Relaxed surfaces of Mo6B6Cd (I-4m2)

Miller indices refer to the conventional cell with roughly a = 3.1 Å, c = 59.2 Å. A slab's termination, or an adsorbate's site, needn't be the most stable one. Unless it was free, the lattice is the bulk crystal's, which may come from another functional.

A (001) slab (12 B, 2 Cd and 12 Mo atoms), relaxed in r2SCAN:
26
Lattice="3.109 0 0 0 3.109 0 0 0 42.292" pbc="T T F"
Cd 0 0 7.36
Mo 1.554 1.554 9.35
B 0 0 10.034
B 1.554 0 11.017
Mo 0 1.554 11.774
Mo 1.554 0 13.54
B 0 1.554 14.265
B 0 0 15.29
Mo 1.554 1.554 15.996
Mo 0 0 17.803
B 1.554 1.554 18.509
B 0 1.554 19.537
Mo 1.554 0 20.243
Mo 0 1.554 22.049
B 1.554 0 22.755
B 1.554 1.554 23.783
Mo 0 0 24.489
Mo 1.554 1.554 26.296
B 0 0 27.002
B 1.554 0 28.027
Mo 0 1.554 28.752
Mo 1.554 0 30.518
B 0 1.554 31.275
B 0 0 32.258
Mo 1.554 1.554 32.942
Cd 0 0 34.932

A (001) slab with O added as an adsorbate (48 B, 8 Cd, 48 Mo and 1 O atoms), relaxed in r2SCAN with the first 92 atoms held:
105
Lattice="6.2179 0 0 0 6.2179 0 0 0 42.292" pbc="T T F"
Cd 0 0 6.11
Cd 3.109 0 6.11
Cd 0 3.109 6.11
Cd 3.109 3.109 6.11
Mo 1.554 1.554 8.1
Mo 4.663 1.554 8.1
Mo 1.554 4.663 8.1
Mo 4.663 4.663 8.1
B 0 0 8.784
B 3.109 0 8.784
B 0 3.109 8.784
B 3.109 3.109 8.784
B 1.554 0 9.767
B 4.663 0 9.767
B 1.554 3.109 9.767
B 4.663 3.109 9.767
Mo 0 1.554 10.524
Mo 3.109 1.554 10.524
Mo 0 4.663 10.524
Mo 3.109 4.663 10.524
Mo 1.554 0 12.29
Mo 4.663 0 12.29
Mo 1.554 3.109 12.29
Mo 4.663 3.109 12.29
B 0 1.554 13.015
B 3.109 1.554 13.015
B 0 4.663 13.015
B 3.109 4.663 13.015
B 0 0 14.04
B 3.109 0 14.04
B 0 3.109 14.04
B 3.109 3.109 14.04
Mo 1.554 1.554 14.746
Mo 4.663 1.554 14.746
Mo 1.554 4.663 14.746
Mo 4.663 4.663 14.746
Mo 0 0 16.553
Mo 3.109 0 16.553
Mo 0 3.109 16.553
Mo 3.109 3.109 16.553
B 1.554 1.554 17.259
B 4.663 1.554 17.259
B 1.554 4.663 17.259
B 4.663 4.663 17.259
B 0 1.554 18.287
B 3.109 1.554 18.287
B 0 4.663 18.287
B 3.109 4.663 18.287
Mo 1.554 0 18.993
Mo 4.663 0 18.993
Mo 1.554 3.109 18.993
Mo 4.663 3.109 18.993
Mo 0 1.554 20.799
Mo 3.109 1.554 20.799
Mo 0 4.663 20.799
Mo 3.109 4.663 20.799
B 1.554 0 21.505
B 4.663 0 21.505
B 1.554 3.109 21.505
B 4.663 3.109 21.505
B 1.554 1.554 22.533
B 4.663 1.554 22.533
B 1.554 4.663 22.533
B 4.663 4.663 22.533
Mo 0 0 23.239
Mo 3.109 0 23.239
Mo 0 3.109 23.239
Mo 3.109 3.109 23.239
Mo 1.554 1.554 25.046
Mo 4.663 1.554 25.046
Mo 1.554 4.663 25.046
Mo 4.663 4.663 25.046
B 0 0 25.752
B 3.109 0 25.752
B 0 3.109 25.752
B 3.109 3.109 25.752
B 1.554 0 26.777
B 4.663 0 26.777
B 1.554 3.109 26.777
B 4.663 3.109 26.777
Mo 0 1.554 27.502
Mo 3.109 1.554 27.502
Mo 0 4.663 27.502
Mo 3.109 4.663 27.502
Mo 1.554 0 29.268
Mo 4.663 0 29.268
Mo 1.554 3.109 29.268
Mo 4.663 3.109 29.268
B 0 1.554 30.025
B 3.109 1.554 30.025
B 0 4.663 30.025
B 3.109 4.663 30.025
B 0.001 3.11 31.027
B 3.11 3.11 31.027
B 0.001 6.217 31.027
B 3.11 6.216 31.027
Mo 1.556 1.554 31.675
Mo 4.664 1.554 31.678
Mo 1.556 4.663 31.671
Mo 4.665 4.663 31.684
Cd 3.182 3.175 33.727
Cd 6.154 3.176 33.728
Cd 3.183 6.149 33.728
Cd 6.151 6.149 33.73
O 1.557 1.551 34.008

A (001) slab (48 B, 8 Cd and 48 Mo atoms), relaxed in HSE06+D4 with the first 92 atoms held:
104
Lattice="6.2179 0 0 0 6.2179 0 0 0 42.292" pbc="T T F"
Cd 0 0 6.11
Cd 3.109 0 6.11
Cd 0 3.109 6.11
Cd 3.109 3.109 6.11
Mo 1.554 1.554 8.1
Mo 4.663 1.554 8.1
Mo 1.554 4.663 8.1
Mo 4.663 4.663 8.1
B 0 0 8.784
B 3.109 0 8.784
B 0 3.109 8.784
B 3.109 3.109 8.784
B 1.554 0 9.767
B 4.663 0 9.767
B 1.554 3.109 9.767
B 4.663 3.109 9.767
Mo 0 1.554 10.524
Mo 3.109 1.554 10.524
Mo 0 4.663 10.524
Mo 3.109 4.663 10.524
Mo 1.554 0 12.29
Mo 4.663 0 12.29
Mo 1.554 3.109 12.29
Mo 4.663 3.109 12.29
B 0 1.554 13.015
B 3.109 1.554 13.015
B 0 4.663 13.015
B 3.109 4.663 13.015
B 0 0 14.04
B 3.109 0 14.04
B 0 3.109 14.04
B 3.109 3.109 14.04
Mo 1.554 1.554 14.746
Mo 4.663 1.554 14.746
Mo 1.554 4.663 14.746
Mo 4.663 4.663 14.746
Mo 0 0 16.553
Mo 3.109 0 16.553
Mo 0 3.109 16.553
Mo 3.109 3.109 16.553
B 1.554 1.554 17.259
B 4.663 1.554 17.259
B 1.554 4.663 17.259
B 4.663 4.663 17.259
B 0 1.554 18.287
B 3.109 1.554 18.287
B 0 4.663 18.287
B 3.109 4.663 18.287
Mo 1.554 0 18.993
Mo 4.663 0 18.993
Mo 1.554 3.109 18.993
Mo 4.663 3.109 18.993
Mo 0 1.554 20.799
Mo 3.109 1.554 20.799
Mo 0 4.663 20.799
Mo 3.109 4.663 20.799
B 1.554 0 21.505
B 4.663 0 21.505
B 1.554 3.109 21.505
B 4.663 3.109 21.505
B 1.554 1.554 22.533
B 4.663 1.554 22.533
B 1.554 4.663 22.533
B 4.663 4.663 22.533
Mo 0 0 23.239
Mo 3.109 0 23.239
Mo 0 3.109 23.239
Mo 3.109 3.109 23.239
Mo 1.554 1.554 25.046
Mo 4.663 1.554 25.046
Mo 1.554 4.663 25.046
Mo 4.663 4.663 25.046
B 0 0 25.752
B 3.109 0 25.752
B 0 3.109 25.752
B 3.109 3.109 25.752
B 1.554 0 26.777
B 4.663 0 26.777
B 1.554 3.109 26.777
B 4.663 3.109 26.777
Mo 0 1.554 27.502
Mo 3.109 1.554 27.502
Mo 0 4.663 27.502
Mo 3.109 4.663 27.502
Mo 1.554 0 29.268
Mo 4.663 0 29.268
Mo 1.554 3.109 29.268
Mo 4.663 3.109 29.268
B 0 1.554 30.025
B 3.109 1.554 30.025
B 0 4.663 30.025
B 3.109 4.663 30.025
B 0 0 30.984
B 3.109 0 30.984
B 0 3.109 30.984
B 3.109 3.109 30.984
Mo 1.554 1.554 31.651
Mo 4.663 1.554 31.651
Mo 1.554 4.663 31.651
Mo 4.663 4.663 31.651
Cd 0 0 33.605
Cd 3.109 0 33.605
Cd 0 3.109 33.605
Cd 3.109 3.109 33.605

A (001) slab with O added as an adsorbate (48 B, 8 Cd, 48 Mo and 1 O atoms), relaxed in HSE06+D4 with the first 92 atoms held:
105
Lattice="6.2179 0 0 0 6.2179 0 0 0 42.292" pbc="T T F"
Cd 0 0 6.11
Cd 3.109 0 6.11
Cd 0 3.109 6.11
Cd 3.109 3.109 6.11
Mo 1.554 1.554 8.1
Mo 4.663 1.554 8.1
Mo 1.554 4.663 8.1
Mo 4.663 4.663 8.1
B 0 0 8.784
B 3.109 0 8.784
B 0 3.109 8.784
B 3.109 3.109 8.784
B 1.554 0 9.767
B 4.663 0 9.767
B 1.554 3.109 9.767
B 4.663 3.109 9.767
Mo 0 1.554 10.524
Mo 3.109 1.554 10.524
Mo 0 4.663 10.524
Mo 3.109 4.663 10.524
Mo 1.554 0 12.29
Mo 4.663 0 12.29
Mo 1.554 3.109 12.29
Mo 4.663 3.109 12.29
B 0 1.554 13.015
B 3.109 1.554 13.015
B 0 4.663 13.015
B 3.109 4.663 13.015
B 0 0 14.04
B 3.109 0 14.04
B 0 3.109 14.04
B 3.109 3.109 14.04
Mo 1.554 1.554 14.746
Mo 4.663 1.554 14.746
Mo 1.554 4.663 14.746
Mo 4.663 4.663 14.746
Mo 0 0 16.553
Mo 3.109 0 16.553
Mo 0 3.109 16.553
Mo 3.109 3.109 16.553
B 1.554 1.554 17.259
B 4.663 1.554 17.259
B 1.554 4.663 17.259
B 4.663 4.663 17.259
B 0 1.554 18.287
B 3.109 1.554 18.287
B 0 4.663 18.287
B 3.109 4.663 18.287
Mo 1.554 0 18.993
Mo 4.663 0 18.993
Mo 1.554 3.109 18.993
Mo 4.663 3.109 18.993
Mo 0 1.554 20.799
Mo 3.109 1.554 20.799
Mo 0 4.663 20.799
Mo 3.109 4.663 20.799
B 1.554 0 21.505
B 4.663 0 21.505
B 1.554 3.109 21.505
B 4.663 3.109 21.505
B 1.554 1.554 22.533
B 4.663 1.554 22.533
B 1.554 4.663 22.533
B 4.663 4.663 22.533
Mo 0 0 23.239
Mo 3.109 0 23.239
Mo 0 3.109 23.239
Mo 3.109 3.109 23.239
Mo 1.554 1.554 25.046
Mo 4.663 1.554 25.046
Mo 1.554 4.663 25.046
Mo 4.663 4.663 25.046
B 0 0 25.752
B 3.109 0 25.752
B 0 3.109 25.752
B 3.109 3.109 25.752
B 1.554 0 26.777
B 4.663 0 26.777
B 1.554 3.109 26.777
B 4.663 3.109 26.777
Mo 0 1.554 27.502
Mo 3.109 1.554 27.502
Mo 0 4.663 27.502
Mo 3.109 4.663 27.502
Mo 1.554 0 29.268
Mo 4.663 0 29.268
Mo 1.554 3.109 29.268
Mo 4.663 3.109 29.268
B 0 1.554 30.025
B 3.109 1.554 30.025
B 0 4.663 30.025
B 3.109 4.663 30.025
B 3.111 3.112 31.005
B 6.216 3.112 31.006
B 3.111 6.215 31.005
B 6.216 6.215 31.006
Mo 1.555 1.555 31.631
Mo 4.664 1.554 31.635
Mo 1.555 4.663 31.628
Mo 4.664 4.663 31.644
Cd 3.176 3.167 33.646
Cd 6.163 3.169 33.648
Cd 3.174 6.154 33.645
Cd 6.161 6.157 33.648
O 1.561 1.552 33.95
